Relaxed surfaces of RuB (I41md)

Miller indices refer to the conventional cell with roughly a = 2.9 Å, c = 9.9 Å. A slab's termination, or an adsorbate's site, needn't be the most stable one. Unless it was free, the lattice is the bulk crystal's, which may come from another functional.

A (001) slab (6 B and 6 Ru atoms), relaxed in r2SCAN with the first 4 atoms held:
12
Lattice="2.835 0 0 0 2.835 0 0 0 27.8404" pbc="T T F"
B 1.417 0 12.248
Ru 0 1.417 13.074
B 0 0 14.767
Ru 1.417 1.417 15.593
B 0 1.417 7.379
Ru 1.417 0 8.007
B 1.417 1.417 9.747
Ru 0 0 10.555
B 0 1.417 17.273
Ru 1.417 0 18.11
B 1.417 1.417 19.847
Ru 0 0 20.493

A (116) slab (32 B and 32 Ru atoms), relaxed in r2SCAN with the first 28 atoms held:
64
Lattice="7.8451 0 0 0 8.0185 0 0 0 24.7181" pbc="T T F"
Ru 6.466 0 10.418
Ru 2.543 3.007 10.418
Ru 6.466 4.009 10.418
Ru 2.543 7.016 10.418
B 4.399 0 11.072
B 0.476 3.007 11.072
B 4.399 4.009 11.072
B 0.476 7.016 11.072
Ru 1.006 1.002 11.705
Ru 4.929 2.005 11.705
Ru 1.006 5.012 11.705
Ru 4.929 6.014 11.705
B 6.784 1.002 12.359
B 2.862 2.005 12.359
B 6.784 5.012 12.359
B 2.862 6.014 12.359
Ru 3.392 0 12.992
Ru 7.315 3.007 12.992
Ru 3.392 4.009 12.992
Ru 7.315 7.016 12.992
B 1.325 0 13.646
B 5.248 3.007 13.646
B 1.325 4.009 13.646
B 5.248 7.016 13.646
Ru 5.778 1.002 14.28
Ru 1.856 2.005 14.28
Ru 5.778 5.012 14.28
Ru 1.856 6.014 14.28
Ru 5.675 3.057 7.941
Ru 1.753 3.959 7.941
Ru 5.703 7.043 7.94
Ru 1.78 7.992 7.94
B 6.177 1.048 8.276
B 2.254 5.969 8.276
B 7.596 0.029 8.376
B 3.673 6.987 8.376
B 3.571 2.942 8.481
B 7.493 4.074 8.481
Ru 4.11 0.939 9.147
Ru 0.136 2.066 9.142
Ru 4.059 4.95 9.142
Ru 0.188 6.078 9.147
B 1.988 0.998 9.708
B 5.91 6.019 9.708
B 5.918 2.079 9.79
B 1.996 4.937 9.79
B 3.674 1.019 14.921
B 7.597 5.997 14.921
B 7.637 2.011 14.979
B 3.714 5.005 14.979
Ru 4.331 3.021 15.545
Ru 0.408 3.995 15.545
Ru 4.245 7.059 15.563
Ru 0.322 7.976 15.563
B 2.233 3.125 16.213
B 6.156 3.891 16.213
B 2.157 7.182 16.362
B 6.079 7.853 16.362
B 4.759 1.009 16.5
B 0.837 6.007 16.5
Ru 6.615 1.891 16.742
Ru 2.692 5.126 16.742
Ru 2.715 1.141 16.757
Ru 6.637 5.875 16.757

A (103) slab (28 B and 28 Ru atoms), relaxed in r2SCAN with the first 24 atoms held:
56
Lattice="5.6699 0 0 -1.4175 6.5926 0 0 0 28.5099" pbc="T T F"
Ru 0 4.855 11.543
Ru 2.835 4.855 11.543
Ru 1.417 1.102 12.084
Ru 4.252 1.102 12.084
B 1.417 3.309 12.093
B 4.252 3.309 12.093
B 1.417 6.149 12.635
B 4.252 6.149 12.635
Ru 0 3.026 13.709
Ru 2.835 3.026 13.709
B 1.417 1.481 14.259
B 4.252 1.481 14.259
Ru 0 5.865 14.251
Ru 2.835 5.865 14.251
B 1.417 4.32 14.801
B 4.252 4.32 14.801
Ru 0 1.198 15.875
Ru 2.835 1.198 15.875
Ru 0 4.037 16.417
Ru 2.835 4.037 16.417
B 0 6.245 16.426
B 2.835 6.245 16.426
B 1.417 2.491 16.967
B 4.252 2.491 16.967
Ru 1.418 1.921 7.279
Ru 4.253 1.921 7.28
B 0 0.44 7.774
B 2.835 0.44 7.774
Ru 1.418 4.801 7.881
Ru 4.253 4.801 7.882
B 0.001 3.247 8.188
B 2.835 3.246 8.188
Ru 1.418 0.13 9.39
Ru 4.252 0.131 9.39
Ru 1.418 2.937 9.927
Ru 4.253 2.935 9.927
B 1.418 5.16 9.912
B 4.252 5.16 9.912
B 0 1.436 10.492
B 2.835 1.436 10.493
Ru 1.415 5.944 18.053
Ru 4.262 5.94 18.055
Ru -0.029 2.253 18.588
Ru 2.823 2.26 18.57
B 2.833 4.381 18.615
B 0.032 4.354 18.652
B 1.389 0.72 19.112
B 4.25 0.707 19.09
B 2.843 5.647 20.026
Ru 1.451 4.145 20.307
Ru 4.296 4.122 20.268
B 4.373 2.015 20.545
Ru 0.048 0.387 20.655
Ru 2.796 0.453 20.656
B 2.749 2.608 20.839
B 0.023 5.434 21.17

A (112) slab (28 B and 28 Ru atoms), relaxed in r2SCAN with the first 20 atoms held:
56
Lattice="6.7432 0 0 1.9758 6.4473 0 0 0 27.458" pbc="T T F"
Ru 3.759 0.286 11.241
Ru 5.342 2.704 11.241
Ru 1.375 3.51 11.241
Ru 2.959 5.928 11.241
B 4.129 1.807 12.798
B 6.905 2.613 12.798
B 1.746 5.031 12.798
B 4.521 5.836 12.798
Ru 5.938 0.651 13.103
Ru 1.971 1.457 13.103
Ru 3.555 3.875 13.103
Ru 6.33 4.681 13.103
B 0.758 0.56 14.66
B 2.342 2.978 14.66
B 5.117 3.784 14.66
B 6.701 6.202 14.66
Ru 4.151 1.823 14.966
Ru 6.926 2.629 14.966
Ru 1.767 5.046 14.966
Ru 4.543 5.852 14.966
B 7.547 5.557 7.182
Ru 4.964 1.118 7.524
Ru 2.234 0.322 7.61
Ru 6.531 3.569 7.58
Ru 2.507 4.587 7.599
B 5.871 5.559 7.626
B 5.364 2.593 9.028
B 1.319 3.483 8.96
B 3.717 0.414 9.06
B 3.013 5.87 9.08
Ru 3.116 2.428 9.34
Ru 7.185 1.475 9.402
Ru 4.787 4.681 9.389
Ru 7.495 5.601 9.409
B 5.929 0.644 10.934
B 1.958 1.468 10.927
B 3.538 3.842 10.942
B 6.3 4.674 10.935
B 2.884 0.949 16.505
B 5.735 1.681 16.531
B 7.278 4.184 16.545
B 3.326 4.913 16.538
Ru 0.796 0.523 16.813
Ru 2.329 3.007 16.845
Ru 5.131 3.76 16.835
Ru 6.657 6.222 16.798
B 3.924 2.829 18.362
B 1.076 2.229 18.527
Ru 2.899 0.959 18.593
Ru 5.722 1.618 18.626
Ru 7.238 4.256 18.621
Ru 3.363 4.945 18.607
B 5.39 5.235 18.573
B 8.282 6.01 18.923
B 0.886 0.618 19.092
B 6.612 6.31 19.118

A (110) slab (28 B and 28 Ru atoms), relaxed in r2SCAN with the first 20 atoms held:
56
Lattice="5.4219 0 0 -2.4573 7.4503 0 0 0 28.4523" pbc="T T F"
B 4.648 0.308 12.222
Ru 0.735 1.865 12.222
B 0.709 4.033 12.222
Ru 2.217 5.59 12.222
Ru 2.705 0.002 13.224
B 2.678 2.17 13.224
Ru 4.187 3.728 13.224
B -1.261 5.896 13.224
Ru 5.416 0.002 14.226
B -0.033 2.17 14.226
Ru 1.476 3.728 14.226
B 1.45 5.896 14.226
B 1.937 0.308 15.228
Ru 3.446 1.865 15.228
B 3.42 4.033 15.228
Ru -0.494 5.59 15.228
B 4.648 0.308 16.231
Ru 0.735 1.865 16.231
B 0.709 4.033 16.231
Ru 2.217 5.59 16.231
Ru -0.629 5.606 7.498
B 0.591 4.073 7.752
B 2.238 3.584 7.972
Ru 0.755 2.053 8.243
Ru 2.058 5.623 8.259
B 2.742 2.043 8.621
B 4.249 1.375 9.023
Ru 4.049 3.646 9.152
Ru 0.181 7.426 9.239
B -1.437 5.872 9.282
Ru 5.358 0.051 10.216
B -0.005 2.252 10.193
Ru 1.471 3.786 10.227
B 1.431 5.919 10.225
B 1.917 0.275 11.214
Ru 3.423 1.804 11.234
B 3.382 3.967 11.197
Ru -0.527 5.541 11.22
Ru 2.726 0.058 17.241
B 2.684 2.217 17.232
Ru -1.233 3.774 17.242
B -1.243 5.958 17.244
B -0.092 2.143 18.217
Ru 1.443 3.698 18.203
B 1.426 5.847 18.23
Ru 2.914 7.429 18.252
Ru 3.348 1.91 19.244
B 3.433 4.201 19.226
Ru -0.468 5.716 19.266
B 1.836 0.331 19.493
B 1.1 7.258 19.483
Ru 0.617 1.949 20.106
Ru 2.128 5.473 20.218
B 2.207 3.294 20.39
B 0.66 4.092 20.494
Ru -1.232 3.785 21.081

A (105) slab (28 B and 28 Ru atoms), relaxed in r2SCAN with the first 24 atoms held:
56
Lattice="5.6699 0 0 1.4175 8.6954 0 0 0 25.6544" pbc="T T F"
Ru 1.417 3.166 10.495
Ru 4.252 3.166 10.495
B 2.835 4.8 10.643
B 5.67 4.8 10.643
Ru 1.417 0.551 11.727
Ru 4.252 0.551 11.727
B 2.835 2.185 11.875
B 5.67 2.185 11.875
Ru 1.417 5.477 12.137
Ru 4.252 5.477 12.137
B 2.835 7.111 12.285
B 5.67 7.111 12.285
Ru 1.417 2.862 13.369
Ru 4.252 2.862 13.369
B 2.835 4.496 13.517
B 5.67 4.496 13.517
Ru 1.417 7.787 13.78
Ru 4.252 7.787 13.78
B 1.417 0.726 13.928
B 4.252 0.726 13.928
Ru 1.417 5.173 15.012
Ru 4.252 5.173 15.012
B 2.835 6.807 15.16
B 5.67 6.807 15.16
Ru 2.835 7.146 7.27
Ru 5.669 7.146 7.269
B 1.417 8.522 7.665
B 4.252 8.526 7.66
Ru 2.836 4.631 8.557
Ru 5.669 4.63 8.557
B 1.417 6.211 8.58
B 4.253 6.213 8.583
Ru 1.418 0.89 8.8
Ru 4.252 0.891 8.801
B 5.671 2.55 8.948
B 2.833 2.55 8.949
Ru 2.833 6.955 10.117
Ru 5.671 6.957 10.115
B 1.418 8.608 10.204
B 4.252 8.606 10.204
Ru 2.857 1.385 15.439
Ru 5.674 1.403 15.453
B 1.43 3.072 15.559
B 4.269 3.101 15.576
Ru 1.425 7.386 16.645
Ru 4.266 7.441 16.621
B 1.432 0.31 16.825
B 2.969 5.849 16.873
B 4.278 0.34 16.997
Ru 2.863 3.767 17.063
Ru 5.713 3.762 17.092
B 1.403 2.186 17.196
B 1.32 5.37 17.283
Ru 2.843 1.136 18.215
Ru 5.666 1.126 18.226
B 4.259 2.625 18.199

A (001) slab (24 B and 24 Ru atoms), relaxed in r2SCAN with the first 20 atoms held:
48
Lattice="5.6699 0 0 0 5.6699 0 0 0 29.5331" pbc="T T F"
B 1.417 0 12.248
B 4.252 0 12.248
B 1.417 2.835 12.248
B 4.252 2.835 12.248
Ru 0 1.417 13.074
Ru 2.835 1.417 13.074
Ru 0 4.252 13.074
Ru 2.835 4.252 13.074
B 0 0 14.767
B 2.835 0 14.767
B 0 2.835 14.767
B 2.835 2.835 14.767
Ru 1.417 1.417 15.593
Ru 4.252 1.417 15.593
Ru 1.417 4.252 15.593
Ru 4.252 4.252 15.593
B 0 1.417 17.285
B 2.835 1.417 17.285
B 0 4.252 17.285
B 2.835 4.252 17.285
B 0 1.418 7.434
B 2.835 4.253 7.387
Ru 1.411 2.851 8.059
Ru 4.26 2.851 8.059
Ru 1.411 5.655 8.058
Ru 4.26 5.655 8.059
B 2.835 1.418 8.571
B 1.328 4.253 9.647
B 4.342 4.253 9.648
B 1.385 1.418 9.733
B 4.285 1.418 9.734
Ru 2.835 2.852 10.541
Ru 2.835 5.655 10.541
Ru 0 2.839 10.568
Ru 0 5.667 10.568
Ru 1.417 0.006 18.137
Ru 4.252 0.015 18.113
Ru 1.417 2.829 18.137
Ru 4.252 2.82 18.113
B 4.251 4.253 19.688
B 1.417 1.417 19.948
B 4.252 1.417 19.876
B 1.417 4.252 19.86
Ru 2.872 2.855 20.562
Ru 5.632 2.855 20.562
Ru 2.872 5.649 20.562
Ru 5.632 5.649 20.562
B 4.252 4.252 21.474
